Relaxed crystal structures

TiCrSi2 (P4/mmm), relaxed in r2SCAN:
{"group": "P4/mmm", "cell": {"a": 2.74, "c": 7.064}, "sites": [["Ti", "1a", 0, 0, 0], ["Cr", "1b", 0, 0, 0.5], ["Si", "2h", 0.5, 0.5, 0.2705]]}

TiCrSi2 (Pbam), relaxed in r2SCAN:
{"group": "Pbam", "cell": {"a": 8.686, "b": 9.35, "c": 7.872}, "sites": [["Ti", "8i", 0.3306, 0.4533, 0.2405], ["Ti", "4g", 0.3314, 0.18, 0], ["Cr", "8i", 0.0795, 0.2523, 0.2469], ["Cr", "4f", 0, 0.5, 0.2432], ["Si", "8i", 0.3261, 0.1825, 0.3483], ["Si", "4g", 0.1308, 0.398, 0], ["Si", "4h", 0.123, 0.4072, 0.5], ["Si", "4g", 0.04, 0.121, 0], ["Si", "4h", 0.0376, 0.1261, 0.5]]}

TiCrSi2 (Immm), relaxed in r2SCAN:
{"group": "Immm", "cell": {"a": 16.772, "b": 7.831, "c": 4.929}, "sites": [["Ti", "8n", 0.091, 0.2602, 0], ["Ti", "4e", 0.3596, 0, 0], ["Cr", "8k", 0.25, 0.25, 0.25], ["Cr", "4h", 0, 0.2521, 0.5], ["Si", "8n", 0.3669, 0.3483, 0], ["Si", "4e", 0.195, 0, 0], ["Si", "4f", 0.1993, 0.5, 0], ["Si", "4i", 0, 0, 0.2426], ["Si", "4j", 0.5, 0, 0.2578]]}

TiCrSi2 (Cmce), relaxed in r2SCAN:
{"group": "Cmce", "cell": {"a": 4.925, "b": 18.477, "c": 14.203}, "sites": [["Ti", "8f", 0, 0.1219, 0.0844], ["Ti", "8f", 0, 0.973, 0.1804], ["Ti", "8f", 0, 0.7059, 0.1764], ["Cr", "8f", 0, 0.5456, 0.1257], ["Cr", "8c", 0.25, 0.25, 0], ["Cr", "8e", 0.25, 0.3385, 0.25], ["Si", "8f", 0, 0.6365, 0.0082], ["Si", "8f", 0, 0.4185, 0.1445], ["Si", "8f", 0, 0.8408, 0.097], ["Si", "8f", 0, 0.2542, 0.1486], ["Si", "8d", 0.2439, 0, 0], ["Si", "8e", 0.25, 0.0915, 0.25]]}

TiCrSi2 (Pmn21), relaxed in r2SCAN:
{"group": "Pmn2_1", "cell": {"a": 3.679, "b": 6.186, "c": 4.872}, "sites": [["Ti", "2a", 0, 0.9288, 0.127], ["Cr", "2a", 0, 0.4199, 0.3629], ["Si", "2a", 0, 0.7771, 0.6421], ["Si", "2a", 0, 0.3109, 0.8461]]}

TiCrSi2 (Pnma), relaxed in r2SCAN:
{"group": "Pnma", "cell": {"a": 8.686, "b": 7.86, "c": 9.341}, "sites": [["Ti", "8d", 0.3311, 0.4989, 0.4538], ["Ti", "4c", 0.3313, 0.25, 0.1788], ["Cr", "8d", 0.0792, 0.4948, 0.2522], ["Cr", "4b", 0, 0, 0.5], ["Si", "8d", 0.3259, 0.5981, 0.1831], ["Si", "4c", 0.1295, 0.25, 0.4046], ["Si", "4c", 0.1263, 0.75, 0.3967], ["Si", "4c", 0.038, 0.25, 0.1145], ["Si", "4c", 0.0417, 0.75, 0.1316]]}

TiCrSi2 (Cmmm), relaxed in r2SCAN:
{"group": "Cmmm", "cell": {"a": 16.801, "b": 4.925, "c": 7.815}, "sites": [["Ti", "8o", 0.0913, 0, 0.2406], ["Ti", "4g", 0.3629, 0, 0], ["Cr", "8m", 0.25, 0.25, 0.2458], ["Cr", "4l", 0, 0.5, 0.2475], ["Si", "8o", 0.3664, 0, 0.348], ["Si", "4g", 0.1987, 0, 0], ["Si", "4h", 0.1999, 0, 0.5], ["Si", "4i", 0, 0.2398, 0], ["Si", "4j", 0, 0.2423, 0.5]]}

TiMnSi2 (Pbam), no spin, relaxed in r2SCAN:
{"group": "Pbam", "cell": {"a": 8.589, "b": 9.351, "c": 7.686}, "sites": [["Ti", "8i", 0.3283, 0.4551, 0.2395], ["Ti", "4g", 0.3291, 0.1798, 0], ["Mn", "8i", 0.0855, 0.2473, 0.2473], ["Mn", "4f", 0, 0.5, 0.243], ["Si", "8i", 0.3324, 0.1825, 0.3469], ["Si", "4g", 0.127, 0.3988, 0], ["Si", "4h", 0.1218, 0.4067, 0.5], ["Si", "4g", 0.0361, 0.1225, 0], ["Si", "4h", 0.0366, 0.1267, 0.5]]}

TiMnSi2 (Cmmm), no spin, relaxed in r2SCAN:
{"group": "Cmmm", "cell": {"a": 16.491, "b": 4.881, "c": 7.679}, "sites": [["Ti", "8o", 0.0932, 0, 0.2387], ["Ti", "4g", 0.3617, 0, 0], ["Mn", "8m", 0.25, 0.25, 0.2447], ["Mn", "4l", 0, 0.5, 0.2499], ["Si", "8o", 0.3646, 0, 0.3473], ["Si", "4g", 0.2021, 0, 0], ["Si", "4h", 0.2063, 0, 0.5], ["Si", "4i", 0, 0.242, 0], ["Si", "4j", 0, 0.2415, 0.5]]}
